Relaxed structures from a DFT study of these cases:
- Si on In's site with added H near the interface of amorphous HfO2 on amorphous In2O3
- Si on In's site near the interface of amorphous HfO2 on amorphous In2O3

They can include metastable forms and reference structures, such as a clean host or a free molecule. Learned potentials proposed many of the starting structures, and made any amorphous part.

A periodic cell (Hf40In51O158Si, charge +1), relaxed in r2SCAN:
250
Lattice="11 0 0 0 11 0 0 0 26.2338" pbc="T T T"
O 10.877 9.523 0.012
Hf 7.717 8.139 0.247
Hf 5.614 5.478 0.347
O 9.532 7.194 0.306
O 5.816 9.462 0.295
O 10.966 4.591 0.404
O 3.903 6.423 0.522
O 1.05 0.886 0.561
In 1.796 5.697 0.572
In 9.826 0.255 0.665
O 7.729 0.885 0.757
O 2.709 3.696 1.001
O 2.74 9.74 1.103
In 4.213 8.309 1.313
In 5.735 0.352 1.421
In 0.743 2.936 1.394
O 3.789 1.302 1.612
O 6.566 7.131 1.653
O 8.643 9.374 1.7
O 9.884 2.027 1.911
In 10.718 8.363 1.897
O 1.521 7.302 2.041
In 7.912 2.896 2.065
O 5.616 4.599 2.127
In 2.099 0.207 2.445
O 6.114 2.02 2.68
In 4.209 3.089 2.713
O 1.002 4.834 2.895
O 0.161 10.257 3.047
O 8.259 4.731 3.103
O 1.356 2.018 3.284
O 4.247 7.558 3.314
O 5.652 10.219 3.281
In 7.502 9.22 3.388
In 6.508 5.962 3.468
In 10.144 5.428 3.633
In 2.377 6.491 3.741
O 10.026 7.555 3.788
In 10.294 1.507 3.934
O 8.253 2.017 4.148
O 3.529 4.546 4.174
O 2.634 10.632 4.495
In 6.346 0.976 4.641
In 1.596 3.667 4.634
O 7.138 7.607 4.558
O 4.367 2.024 4.682
O 10.441 3.514 4.8
In 4.201 9.107 4.76
In 0.732 9.629 5.003
O 7.849 10.417 5.07
O 2.206 8.114 5.208
O 6.416 5.01 5.435
In 8.287 3.64 5.519
O 1.328 5.651 5.548
O 10.697 0.542 5.712
O 9.194 5.597 5.69
In 8.9 7.627 5.725
In 4.807 3.707 5.855
In 3.211 0.9 6.145
O 5.034 10.667 6.149
O 6.721 2.371 6.324
O 1.892 2.628 6.42
O 4.609 7.897 6.503
O 10.297 9.009 6.498
In 8.951 10.696 6.764
In 10.805 5.063 6.939
In 2.659 6.8 6.922
In 5.997 6.365 7.116
O 4.18 5.202 7.257
O 7.433 8.007 7.322
O 9.707 3.267 7.44
In 0.337 1.729 7.483
O 4.227 2.331 7.538
O 1.854 10.983 7.619
In 5.638 9.385 7.781
In 6.046 1.506 8.138
O 1.568 5.06 8.141
O 10.155 6.567 8.251
O 7.367 10.809 8.291
O 10.098 0.34 8.424
O 1.706 7.807 8.441
In 2.993 3.675 8.545
In 0.392 9.391 8.513
O 7.28 5.424 8.644
In 8.4 7.282 9.072
O 5.317 7.665 9.066
O 4.722 10.985 9.056
In 8.764 3.736 9.289
O 1.469 2.28 9.364
O 6.92 2.756 9.5
In 2.584 0.45 9.591
O 9.598 9.06 9.599
In 0.816 6.191 9.68
In 8.704 0.104 10.084
O 4.093 4.118 10.226
In 6.057 4.587 10.191
O 10.356 4.635 10.203
O 1.331 10.005 10.401
Si 4.601 7.555 10.514
O 9.345 2.058 10.741
O 3.076 6.935 10.732
O 7.948 7.626 11.038
In 0.336 2.977 11.111
O 4.3 9.047 11.068
In 5.115 10.917 11.155
O 3.443 1.039 11.436
O 5.411 6.393 11.39
O 0.502 7.227 11.429
O 7.57 4.646 11.61
O 1.581 4.685 11.597
O 6.94 0.478 11.701
In 9.804 8.381 11.695
In 2.112 8.654 11.781
In 3.545 5.205 12.012
O 9.13 10.309 12.021
In 8.315 2.909 12.475
O 0.897 1.626 12.739
In 7.291 6.582 12.679
In 0.027 5.62 12.837
O 10.232 3.744 12.968
In 2.977 2.21 13.136
O 4.496 3.613 13.096
O 6.101 8.519 13.247
O 0.372 9.133 13.292
In 7.371 10.15 13.338
In 10.522 0.024 13.355
O 9.427 7.012 13.355
O 3.223 8.876 13.536
O 9.207 1.571 13.954
O 3.917 6.02 14.039
O 7.1 3.28 14.177
O 1.693 3.799 14.243
O 3.697 0.873 14.546
O 6.543 6.039 14.548
Hf 0.131 2.653 14.619
O 0.725 6.344 14.687
Hf 4.665 7.977 14.68
O 8.876 9.376 14.681
In 2.264 10.285 14.748
Hf 5.403 4.244 14.824
O 6.905 0.303 15.095
O 0.58 0.54 15.148
Hf 10.467 8.009 15.11
Hf 2.413 5.473 15.476
Hf 7.957 2.132 15.653
O 9.643 3.589 15.651
O 1.246 8.742 15.723
O 3.63 3.842 15.924
O 6.288 8.417 15.882
O 3.902 9.666 16.056
Hf 4.931 0.546 16.199
O 9.207 6.476 16.219
O 5.921 2.521 16.314
O 3.423 7.101 16.282
Hf 7.182 6.79 16.503
Hf 8.117 10 16.528
O 9.185 0.759 16.573
O 0.88 2.462 16.629
O 5.778 5.267 16.716
O 10.062 9.255 16.905
Hf 9.405 4.69 17.297
O 1.759 5.037 17.34
Hf 0.144 0.742 17.4
Hf 2.367 8.473 17.364
O 8.078 3.162 17.518
O 6.293 10.691 17.473
O 3.657 1.125 17.595
Hf 2.591 3.11 17.648
O 7.868 8.305 17.811
O 1.54 10.355 17.878
Hf 6.279 3.91 18.038
O 0.726 7.453 18.117
O 7.69 5.564 18.275
O 4.42 3.391 18.565
O 10.635 4.43 18.783
Hf 9.995 8.57 18.849
O 8.514 10.343 18.812
O 1.53 1.645 18.947
O 10.113 1.525 19.036
Hf 6.596 9.648 19.139
O 3.228 9.019 19.185
Hf 2.945 0.121 19.374
Hf 1.229 5.809 19.357
O 5.854 7.814 19.381
O 2.15 3.874 19.624
O 3.168 6.254 19.555
O 9.085 7.16 19.922
O 4.993 10.718 19.9
Hf 0.26 2.903 20.13
O 6.15 4.437 20.1
Hf 7.167 6.375 20.227
O 10.525 9.891 20.265
Hf 8.969 0.57 20.427
Hf 4.111 3.641 20.534
Hf 4.043 7.642 20.518
O 7.228 1.777 20.6
O 0.511 7.422 20.618
O 3.683 1.677 20.797
O 7.209 10.218 21.061
O 0.307 4.895 21.176
O 1.955 10.723 21.21
O 9.608 2.457 21.344
O 8.448 5.109 21.311
Hf 5.647 0.756 21.541
O 5.497 6.624 21.509
Hf 0.867 9.079 21.738
Hf 7.463 3.467 21.847
Hf 9.925 6.508 21.846
O 1.115 2.446 21.986
O 3.217 4.706 21.976
O 7.813 7.571 22.004
O 2.798 8.049 22.046
O 5.392 2.827 22.161
O 9.342 0.101 22.384
O 10.026 8.502 22.646
O 4.277 10.902 22.734
Hf 2.503 1.055 22.814
Hf 8.064 9.537 22.895
Hf 1.344 4.431 23.011
O 6.473 4.772 23.213
O 0.681 6.449 23.182
Hf 10.252 1.76 23.291
Hf 6.488 6.798 23.385
O 6.801 0.316 23.527
O 8.242 2.779 23.535
Hf 4.453 4.395 23.627
O 6.164 8.83 23.64
O 0.843 0.577 23.831
O 3.009 2.816 23.814
O 1.167 9.025 23.827
O 9.246 6.263 23.917
O 10.787 3.629 24.001
O 4.563 6.437 23.958
Hf 2.627 7.301 24.014
O 2.511 5.218 24.505
Hf 5.04 10.3 24.548
Hf 10.472 7.864 24.701
O 8.584 8.998 24.808
O 3.164 0.44 24.864
O 9.376 1.114 25.035
O 3.524 8.907 24.956
Hf 7.444 1.755 25.113
In 9.4 4.689 25.292
O 6.896 6.568 25.419
O 4.992 3.882 25.523
Hf 1.762 10.135 25.528
O 5.5 1.116 25.602
O 1.268 7.343 25.601
In 3.553 2.253 25.887
O 7.825 3.602 26.201

A periodic cell (Hf40In51O158Si, net moment 1 μB), relaxed in r2SCAN:
250
Lattice="11 0 0 0 11 0 0 0 26.2338" pbc="T T T"
O 10.915 9.492 0.047
O 0.075 4.537 0.181
Hf 5.312 5.546 0.178
O 5.86 9.516 0.235
O 9.518 7.208 0.316
Hf 7.749 8.241 0.281
O 1.121 0.831 0.537
In 9.817 0.241 0.579
O 7.73 0.91 0.687
O 3.76 6.629 0.694
In 1.67 5.776 0.896
O 2.776 3.733 0.988
O 2.802 9.65 1.187
In 0.768 2.912 1.328
In 5.771 0.419 1.373
O 3.81 1.3 1.581
In 4.459 8.427 1.608
O 8.712 9.505 1.672
O 9.932 1.98 1.807
In 7.993 2.926 1.975
O 5.577 4.824 2.005
O 6.625 7.581 1.96
In 10.657 8.5 2.049
O 1.286 7.27 2.421
In 2.182 0.186 2.487
O 6.112 2.179 2.546
In 4.212 3.221 2.621
O 0.859 4.658 2.672
O 8.339 4.758 3.038
O 5.73 10.239 3.174
O 0.267 10.251 3.217
O 1.374 1.973 3.266
In 6.652 5.999 3.405
In 7.538 9.073 3.404
O 4.234 7.739 3.591
In 10.222 5.515 3.684
O 9.566 7.601 3.696
In 10.31 1.422 3.852
O 8.278 1.976 3.971
In 2.445 6.68 4.061
O 3.417 4.712 4.162
In 6.382 1.02 4.452
O 4.294 2.216 4.524
In 1.531 3.698 4.523
O 2.773 10.602 4.512
O 10.393 3.45 4.721
O 6.971 7.595 4.848
O 7.962 10.412 4.923
In 4.406 9.214 5.095
O 0.89 5.71 5.206
O 6.438 4.998 5.261
In 0.951 9.771 5.257
In 8.328 3.629 5.376
O 10.731 0.581 5.705
O 2.372 8.142 5.66
In 4.773 3.865 5.755
O 9.134 5.59 5.759
In 8.951 7.641 5.794
O 5.153 0.014 6.007
In 3.222 1.074 6.019
O 6.723 2.476 6.081
O 1.823 2.748 6.399
O 10.417 8.967 6.53
In 9.032 10.662 6.643
In 6.208 6.522 6.788
In 10.809 5.02 6.938
O 4.832 8.23 7.009
O 4.384 5.446 7.189
O 4.246 2.506 7.385
O 9.696 3.182 7.414
In 2.987 7.057 7.405
O 1.917 10.979 7.447
In 0.335 1.685 7.487
O 7.593 7.985 7.534
In 6.008 1.358 7.643
O 1.696 5.222 7.996
O 7.487 10.884 8.03
O 10.287 6.593 8.252
O 10.213 0.14 8.408
In 2.913 3.647 8.469
O 7.349 5.283 8.533
In 5.992 9.361 8.533
In 0.364 9.253 8.61
O 4.708 0.076 8.881
O 1.839 7.806 8.925
In 8.496 7.042 9.175
O 1.501 2.222 9.318
In 8.675 3.497 9.279
O 6.619 2.529 9.369
In 2.67 0.375 9.47
In 0.773 6.027 9.737
O 5.572 7.795 9.807
O 9.632 8.882 9.776
O 10.414 4.403 9.969
In 6.001 4.612 9.966
In 8.755 10.864 9.986
O 4.021 4.263 10.115
O 1.367 10.082 10.412
O 6.773 10.265 10.528
In 5.627 1.064 10.634
O 9.313 1.852 10.64
In 0.31 2.862 11.086
O 3.646 1.129 11.193
O 8.095 7.161 11.178
O 7.663 4.218 11.282
Si 5.178 7.536 11.335
O 3.537 7.306 11.435
O 1.609 4.695 11.486
O 0.499 7.125 11.495
O 5.647 5.977 11.681
In 1.94 8.661 11.789
In 9.724 8.259 11.875
In 3.567 5.19 12.015
O 8.905 10.228 12.124
O 6.587 1.215 12.44
In 8.226 2.559 12.42
O 5.635 8.466 12.636
In 7.709 5.817 12.694
O 1.027 1.69 12.763
In 6.906 10.188 12.832
In 3.093 2.044 12.942
O 10.155 3.69 12.866
In 0.216 5.495 12.984
O 4.446 3.578 13.091
O 0.241 9.061 13.309
O 9.512 6.763 13.474
O 3.114 9.097 13.466
In 10.088 10.728 13.757
O 9.247 1.575 14.011
O 3.913 5.999 14.107
O 7.179 3.319 14.195
O 1.507 4.028 14.234
Hf 0.126 2.626 14.538
O 6.678 5.83 14.47
O 3.648 0.896 14.559
Hf 4.375 8.006 14.647
O 8.836 9.221 14.695
In 2.155 10.383 14.743
Hf 5.401 4.165 14.796
O 0.795 6.425 14.814
O 6.889 0.222 15.053
O 0.468 0.528 15.165
Hf 10.423 7.89 15.232
O 6.173 8.316 15.359
Hf 2.424 5.424 15.529
Hf 7.927 2.088 15.635
O 9.657 3.526 15.694
O 1.149 8.858 15.775
O 3.572 3.751 15.894
O 3.809 9.678 16.061
Hf 4.912 0.551 16.162
O 5.874 2.506 16.246
O 9.121 6.403 16.224
Hf 7.076 6.756 16.326
O 3.357 7.154 16.271
Hf 8.029 9.941 16.461
O 9.161 0.662 16.567
O 0.931 2.444 16.565
O 5.677 5.271 16.653
O 9.877 8.976 16.992
Hf 9.335 4.662 17.301
Hf 0.117 0.797 17.4
O 1.826 5.021 17.405
Hf 2.337 8.537 17.365
O 7.999 3.132 17.505
O 6.262 10.734 17.451
O 3.601 1.066 17.582
Hf 2.591 3.059 17.639
O 7.347 8.321 17.58
Hf 6.238 3.946 18.016
O 1.36 10.31 18.007
O 0.789 7.418 18.133
O 7.602 5.574 18.237
O 4.42 3.338 18.548
O 10.625 4.439 18.753
O 8.515 10.182 18.818
O 1.489 1.639 18.939
O 10.051 1.54 18.99
Hf 10.178 8.594 18.982
Hf 6.549 9.624 19.096
O 3.208 8.991 19.207
Hf 2.921 0.101 19.399
Hf 1.266 5.783 19.36
O 5.806 7.83 19.536
O 2.143 3.842 19.623
O 3.197 6.214 19.65
O 9.019 7.252 19.841
O 4.966 10.722 19.874
Hf 0.232 2.908 20.109
O 6.11 4.463 20.084
Hf 7.124 6.392 20.245
Hf 8.93 0.53 20.388
O 10.536 9.976 20.383
Hf 4.092 3.619 20.514
O 7.199 1.766 20.551
O 0.459 7.501 20.629
Hf 4.027 7.622 20.629
O 3.649 1.656 20.792
O 7.175 10.199 21.035
O 0.317 4.94 21.148
O 1.991 10.668 21.221
O 9.582 2.45 21.285
O 8.451 5.12 21.269
Hf 5.638 0.731 21.523
O 5.476 6.602 21.65
Hf 7.461 3.454 21.791
O 1.103 2.451 21.948
O 3.204 4.674 21.948
Hf 9.874 6.549 21.862
Hf 0.871 9.104 21.862
O 7.819 7.556 21.991
O 5.383 2.821 22.124
O 2.748 7.968 22.153
O 9.249 0.12 22.352
O 10.006 8.523 22.699
O 4.269 10.873 22.712
Hf 2.498 1.04 22.803
Hf 8.029 9.54 22.889
Hf 1.308 4.436 22.992
Hf 10.233 1.735 23.223
O 6.506 4.734 23.218
O 0.511 6.406 23.278
O 8.205 2.711 23.444
O 6.777 0.266 23.485
Hf 6.63 6.73 23.498
Hf 4.449 4.37 23.571
O 0.797 0.491 23.672
O 6.183 8.764 23.655
O 2.996 2.789 23.803
O 10.707 3.625 23.884
O 9.017 6.297 23.913
O 1.169 8.951 23.932
O 4.684 6.345 24.228
Hf 2.645 7.268 24.155
O 2.549 5.212 24.392
Hf 5.049 10.269 24.536
O 3.127 0.395 24.84
Hf 10.462 7.855 24.772
O 8.592 9.044 24.83
O 9.378 1.098 24.967
O 3.561 8.889 24.959
Hf 7.434 1.758 25.065
In 9.411 4.696 25.246
O 5.482 1.121 25.526
O 4.959 3.834 25.47
O 6.847 6.607 25.634
Hf 1.836 10.056 25.647
O 1.274 7.289 25.705
In 3.529 2.213 25.87
O 7.896 3.547 26.111

A periodic cell (Hf40In51O158Si, charge +1), relaxed in r2SCAN:
250
Lattice="11 0 0 0 11 0 0 0 26.2338" pbc="T T T"
O 10.876 9.424 0.093
O 0.013 4.432 0.176
Hf 5.285 5.43 0.193
Hf 7.711 8.185 0.347
O 5.809 9.438 0.297
O 9.492 7.191 0.409
O 1.092 0.735 0.548
In 9.756 0.158 0.589
O 7.677 0.799 0.657
O 3.728 6.485 0.764
In 1.615 5.66 0.888
O 2.719 3.604 0.991
In 0.697 2.81 1.329
O 2.789 9.534 1.301
In 5.739 0.303 1.416
O 3.772 1.188 1.604
In 4.452 8.289 1.607
O 9.858 1.877 1.838
O 8.646 9.454 1.761
In 7.933 2.885 1.974
O 5.58 4.697 2.013
O 6.598 7.537 2.048
In 10.58 8.41 2.079
O 1.186 7.146 2.435
In 2.137 0.124 2.524
O 6.081 2.058 2.559
In 4.19 3.099 2.616
O 0.799 4.556 2.666
O 8.372 4.795 2.79
O 0.227 10.177 3.197
O 1.298 1.883 3.271
O 5.681 10.16 3.321
In 6.689 5.875 3.394
In 7.539 8.977 3.544
O 4.176 7.625 3.6
In 10.162 5.44 3.658
O 9.54 7.609 3.832
In 10.211 1.369 3.895
O 8.203 2.034 4.008
In 2.406 6.563 4.019
O 3.384 4.539 4.099
In 6.365 0.941 4.531
In 1.481 3.6 4.494
O 4.307 2.012 4.589
O 2.692 10.594 4.596
O 10.37 3.365 4.773
O 6.943 7.427 4.907
In 4.275 9.162 5.013
O 7.949 10.461 4.957
O 6.38 4.8 5.213
O 0.877 5.64 5.175
In 0.828 9.719 5.193
In 8.283 3.485 5.567
O 9.072 5.46 5.617
O 2.268 8.099 5.585
O 10.658 0.531 5.736
In 4.703 3.711 5.744
In 9.057 7.502 5.969
In 3.226 0.987 6.151
O 6.663 2.267 6.181
O 5.075 10.745 6.272
O 1.851 2.761 6.407
In 6.012 6.448 6.595
O 10.482 9.003 6.613
In 8.883 10.526 6.795
In 10.771 4.978 6.861
O 4.117 5.357 6.986
O 4.67 8.075 6.966
O 7.749 8.581 7.288
In 0.305 1.723 7.433
O 9.695 3.215 7.424
In 2.746 7.044 7.352
O 4.186 2.444 7.528
O 1.901 0.037 7.609
O 9.946 6.641 7.925
In 6.02 1.574 8.041
O 1.52 5.4 8.036
In 5.822 9.529 8.012
O 7.401 0.026 8.345
O 7.021 5.94 8.313
O 10.101 0.305 8.413
In 2.873 3.866 8.408
In 0.398 9.584 8.621
O 6.962 3.137 8.906
O 1.69 7.953 8.939
In 8.244 7.511 9.075
O 4.748 0.082 9.21
O 1.538 2.372 9.267
In 8.909 3.541 9.408
In 2.697 0.649 9.566
In 0.248 6.373 9.615
In 6.105 4.795 9.794
O 6.311 8.428 9.767
O 9.624 9.107 9.806
O 10.697 4.403 9.864
O 4.078 4.587 9.935
In 8.698 0.073 10.134
O 1.394 10.28 10.47
O 9.625 1.929 10.719
O 9.193 6.593 10.682
In 0.506 2.961 11.126
O 7.745 4.221 11.194
O 4.072 7.662 11.221
In 5.265 0.419 11.277
O 7.141 1.098 11.289
Si 5.795 7.996 11.287
O 3.519 1.427 11.386
O 5.919 6.232 11.366
In 2.282 8.666 11.389
O 0.818 7.168 11.52
O 1.935 4.452 11.829
In 3.818 5.511 11.841
In 9.789 8.278 11.849
O 5.503 9.552 12.11
O 7.318 7.992 12.15
O 8.899 10.252 12.18
In 8.294 2.568 12.358
In 7.913 5.932 12.409
O 0.955 1.619 12.809
O 10.275 3.769 12.886
O 4.585 3.872 13.038
In 0.395 5.548 12.963
In 2.966 2.565 13.103
In 10.523 0.065 13.207
O 2.93 9.257 13.309
O 9.648 6.766 13.404
O 10.963 9.088 13.49
In 7.193 9.657 13.464
O 3.561 6.28 13.89
O 9.29 1.564 13.979
O 7.104 2.984 14.046
O 6.84 5.67 14.2
O 1.631 3.871 14.36
O 3.721 1.104 14.506
Hf 0.056 2.682 14.635
Hf 3.99 8.13 14.622
Hf 5.591 4.126 14.742
O 5.918 8.213 14.685
In 2.211 10.588 14.723
O 0.747 6.322 14.922
O 8.461 8.723 14.977
O 6.987 0.134 15.056
O 0.471 0.579 15.182
Hf 10.498 7.93 15.189
Hf 2.48 5.434 15.539
Hf 7.991 2.071 15.657
O 9.557 3.563 15.684
O 1.313 8.85 15.688
Hf 7.184 6.979 15.819
O 3.732 3.875 15.898
O 3.816 9.783 16.017
Hf 4.945 0.631 16.158
O 5.949 2.518 16.228
O 9.131 6.421 16.239
O 3.404 7.149 16.327
O 6.018 5.357 16.509
O 9.221 0.722 16.604
O 0.893 2.513 16.63
Hf 8.143 9.979 16.611
O 9.981 9.042 17.017
O 7.045 8.361 17.309
Hf 0.165 0.804 17.409
Hf 9.285 4.729 17.359
O 1.886 5.052 17.424
Hf 2.334 8.53 17.398
O 3.617 1.136 17.538
O 7.993 3.134 17.532
O 6.32 10.862 17.47
Hf 2.621 3.104 17.655
Hf 6.28 4.05 18
O 1.414 10.306 18.009
O 0.817 7.432 18.176
O 4.447 3.423 18.541
O 7.705 5.494 18.463
O 10.646 4.451 18.75
O 8.469 10.069 18.814
O 1.519 1.646 18.932
O 10.069 1.484 19.007
Hf 10.229 8.595 19.058
O 3.334 8.992 19.147
Hf 6.459 9.608 19.063
Hf 2.955 0.103 19.366
Hf 1.278 5.782 19.393
O 2.153 3.842 19.625
O 5.837 7.806 19.58
O 3.195 6.222 19.726
O 9.013 7.294 19.881
O 4.978 10.774 19.851
Hf 0.225 2.897 20.091
O 6.096 4.456 20.148
Hf 7.138 6.374 20.301
Hf 8.887 0.499 20.382
O 10.51 10.011 20.432
Hf 4.109 3.623 20.524
O 7.186 1.749 20.579
O 0.448 7.557 20.683
Hf 4.032 7.64 20.683
O 3.646 1.653 20.805
O 7.128 10.148 21.019
O 2.076 10.591 21.122
O 0.321 4.943 21.154
O 9.577 2.41 21.279
O 8.473 5.111 21.347
Hf 5.643 0.714 21.542
O 5.448 6.607 21.709
Hf 7.448 3.447 21.808
O 1.109 2.45 21.92
Hf 9.888 6.563 21.895
O 3.196 4.629 21.977
Hf 0.851 9.21 21.981
O 7.814 7.522 22.062
O 5.374 2.789 22.16
O 2.735 7.988 22.206
O 9.118 0.107 22.344
Hf 2.487 0.996 22.719
O 4.251 10.833 22.711
O 9.984 8.522 22.773
Hf 7.986 9.492 22.915
Hf 1.288 4.386 22.991
O 0.696 0.241 23.228
Hf 10.198 1.662 23.175
O 6.488 4.699 23.255
O 0.503 6.362 23.312
O 6.729 0.215 23.503
O 8.183 2.658 23.454
Hf 4.426 4.294 23.599
Hf 6.595 6.689 23.551
O 6.13 8.722 23.683
O 2.962 2.7 23.808
O 10.704 3.529 23.876
O 9.02 6.254 23.986
O 1.152 8.876 24.029
Hf 2.606 7.194 24.17
O 4.653 6.265 24.279
O 2.513 5.138 24.42
Hf 4.976 10.197 24.535
O 2.965 0.283 24.801
Hf 10.422 7.791 24.828
O 8.528 8.98 24.878
O 9.378 1.029 24.953
O 3.55 8.785 25.047
Hf 7.392 1.654 25.054
In 9.362 4.559 25.209
O 5.403 1.014 25.543
O 4.915 3.725 25.488
O 6.8 6.556 25.697
O 1.255 7.225 25.76
Hf 1.833 9.902 25.772
In 3.46 2.091 25.864
O 7.835 3.445 26.099

A periodic cell (Hf40In51O158Si, net moment 1 μB), relaxed in r2SCAN:
250
Lattice="11 0 0 0 11 0 0 0 26.2338" pbc="T T T"
O 10.874 9.42 0.082
O 0.026 4.433 0.161
Hf 5.287 5.438 0.195
Hf 7.711 8.185 0.347
O 5.811 9.438 0.276
O 9.491 7.183 0.393
O 1.085 0.734 0.537
In 9.759 0.158 0.588
O 7.679 0.785 0.64
O 3.729 6.499 0.743
In 1.619 5.665 0.897
O 2.719 3.608 0.985
In 0.696 2.813 1.329
O 2.791 9.539 1.288
In 5.741 0.303 1.41
O 3.769 1.187 1.594
In 4.455 8.296 1.617
O 8.65 9.449 1.75
O 9.851 1.883 1.828
In 7.931 2.897 1.976
O 5.574 4.704 2.01
O 6.592 7.533 2.031
In 10.585 8.409 2.084
O 1.203 7.158 2.429
In 2.138 0.123 2.525
O 6.079 2.063 2.535
In 4.188 3.098 2.618
O 0.791 4.561 2.659
O 8.369 4.814 2.76
O 0.223 10.182 3.19
O 1.293 1.886 3.26
O 5.686 10.157 3.296
In 6.683 5.879 3.396
In 7.54 8.98 3.542
O 4.178 7.623 3.599
In 10.152 5.436 3.662
O 9.535 7.607 3.821
In 10.2 1.367 3.89
O 8.192 2.045 4.001
In 2.405 6.567 4.033
O 3.379 4.538 4.095
In 6.361 0.942 4.53
In 1.474 3.601 4.492
O 4.316 2.011 4.58
O 2.694 10.592 4.585
O 10.36 3.365 4.757
O 6.94 7.43 4.9
O 7.95 10.468 4.948
In 4.274 9.156 5.021
O 6.382 4.796 5.21
O 0.866 5.639 5.169
In 0.827 9.726 5.198
In 8.283 3.482 5.581
O 9.069 5.463 5.619
O 2.266 8.101 5.595
O 10.652 0.535 5.732
In 4.699 3.713 5.745
In 9.055 7.507 5.966
In 3.226 0.985 6.148
O 6.667 2.264 6.186
O 5.077 10.747 6.266
O 1.85 2.759 6.4
In 6.017 6.444 6.6
O 10.475 9.006 6.614
In 8.874 10.53 6.797
In 10.772 4.988 6.866
O 4.119 5.354 6.996
O 4.674 8.072 6.973
O 7.741 8.578 7.29
In 0.304 1.724 7.431
O 9.695 3.223 7.426
In 2.754 7.054 7.372
O 4.183 2.442 7.526
O 1.893 0.033 7.607
O 9.95 6.647 7.934
In 6.014 1.568 8.04
O 1.518 5.409 8.046
In 5.819 9.525 8.02
O 7.031 5.926 8.318
O 7.396 0.021 8.357
O 10.093 0.31 8.415
In 2.875 3.87 8.406
In 0.391 9.586 8.623
O 6.961 3.112 8.937
O 1.703 7.964 8.975
In 8.245 7.508 9.077
O 4.738 0.072 9.214
O 1.535 2.377 9.267
In 8.912 3.536 9.412
In 2.687 0.647 9.567
In 0.249 6.373 9.623
In 6.106 4.787 9.796
O 6.312 8.419 9.778
O 9.62 9.105 9.811
O 10.693 4.405 9.89
O 4.078 4.583 9.944
In 8.694 0.072 10.136
O 1.369 10.295 10.489
O 9.626 1.923 10.736
O 9.191 6.594 10.692
In 0.512 2.951 11.126
O 7.748 4.216 11.206
O 4.076 7.652 11.239
In 5.258 0.413 11.273
O 7.142 1.074 11.332
Si 5.799 7.989 11.298
O 3.515 1.429 11.391
O 5.924 6.224 11.374
In 2.286 8.664 11.352
O 0.821 7.163 11.535
O 1.943 4.437 11.849
In 3.821 5.507 11.842
In 9.798 8.277 11.851
O 5.499 9.546 12.12
O 7.316 7.988 12.167
O 8.903 10.244 12.186
In 8.292 2.562 12.364
In 7.917 5.93 12.41
O 0.958 1.617 12.823
O 10.28 3.765 12.903
O 4.593 3.871 13.047
In 0.394 5.545 12.964
In 2.969 2.569 13.098
In 10.527 0.068 13.191
O 2.919 9.245 13.302
O 9.649 6.766 13.415
O 10.954 9.092 13.507
In 7.196 9.668 13.457
O 3.577 6.269 13.903
O 9.29 1.558 13.989
O 7.111 2.993 14.058
O 6.842 5.674 14.206
O 1.636 3.867 14.377
O 3.719 1.105 14.511
Hf 0.058 2.679 14.638
Hf 3.988 8.129 14.613
Hf 5.594 4.13 14.746
O 5.915 8.22 14.693
In 2.206 10.585 14.706
O 0.752 6.323 14.926
O 8.455 8.72 14.983
O 6.987 0.137 15.062
O 0.473 0.577 15.192
Hf 10.498 7.929 15.187
Hf 2.483 5.433 15.539
Hf 7.992 2.069 15.662
O 9.56 3.56 15.693
O 1.312 8.851 15.692
Hf 7.184 6.986 15.814
O 3.737 3.875 15.911
O 3.812 9.783 16.015
Hf 4.941 0.629 16.154
O 5.949 2.517 16.234
O 9.13 6.42 16.245
O 3.405 7.151 16.326
O 6.019 5.361 16.516
O 9.22 0.72 16.611
O 0.893 2.514 16.639
Hf 8.141 9.979 16.611
O 9.981 9.044 17.018
O 7.047 8.361 17.314
Hf 0.168 0.799 17.406
Hf 9.284 4.729 17.361
O 1.889 5.053 17.427
Hf 2.338 8.532 17.393
O 3.617 1.133 17.54
O 7.993 3.132 17.538
O 6.316 10.86 17.472
Hf 2.624 3.104 17.654
Hf 6.279 4.049 17.999
O 1.412 10.303 18.017
O 0.82 7.432 18.174
O 4.45 3.415 18.545
O 7.705 5.49 18.469
O 10.647 4.452 18.749
O 8.469 10.07 18.814
O 1.522 1.643 18.936
O 10.072 1.484 19.005
Hf 10.233 8.595 19.055
O 3.338 8.992 19.146
Hf 6.46 9.608 19.063
Hf 2.956 0.102 19.367
Hf 1.281 5.782 19.39
O 2.155 3.842 19.624
O 5.838 7.805 19.578
O 3.196 6.224 19.722
O 9.015 7.295 19.877
O 4.979 10.773 19.854
Hf 0.229 2.896 20.088
O 6.095 4.455 20.149
Hf 7.138 6.374 20.299
Hf 8.889 0.5 20.379
O 10.512 10.011 20.43
Hf 4.111 3.619 20.525
O 7.186 1.749 20.574
O 0.45 7.557 20.68
Hf 4.033 7.64 20.681
O 3.645 1.651 20.807
O 7.13 10.149 21.016
O 2.077 10.59 21.122
O 0.323 4.943 21.151
O 9.578 2.412 21.274
O 8.476 5.11 21.341
Hf 5.647 0.711 21.545
O 5.449 6.606 21.702
Hf 7.449 3.446 21.803
O 1.111 2.451 21.917
Hf 9.889 6.561 21.893
O 3.197 4.63 21.972
Hf 0.853 9.208 21.979
O 7.816 7.522 22.056
O 5.376 2.787 22.159
O 2.735 7.987 22.202
O 9.12 0.108 22.34
Hf 2.489 0.996 22.72
O 4.251 10.833 22.708
O 9.985 8.522 22.766
Hf 7.987 9.492 22.912
Hf 1.289 4.386 22.989
O 0.696 0.243 23.225
Hf 10.197 1.664 23.174
O 6.489 4.701 23.246
O 0.505 6.362 23.306
O 8.181 2.652 23.445
O 6.731 0.214 23.496
Hf 6.597 6.691 23.548
Hf 4.427 4.299 23.597
O 6.127 8.723 23.666
O 2.962 2.704 23.804
O 10.698 3.535 23.866
O 9.021 6.252 23.975
O 1.152 8.876 24.023
Hf 2.607 7.196 24.171
O 4.654 6.271 24.266
O 2.517 5.139 24.412
Hf 4.978 10.195 24.536
O 2.966 0.288 24.795
Hf 10.423 7.792 24.826
O 9.382 1.03 24.947
O 8.524 8.976 24.869
O 3.548 8.792 25.034
Hf 7.393 1.655 25.054
In 9.365 4.57 25.216
O 5.403 1.02 25.531
O 4.916 3.734 25.484
O 6.804 6.555 25.684
O 1.254 7.221 25.753
Hf 1.83 9.909 25.77
In 3.462 2.097 25.864
O 7.838 3.445 26.09
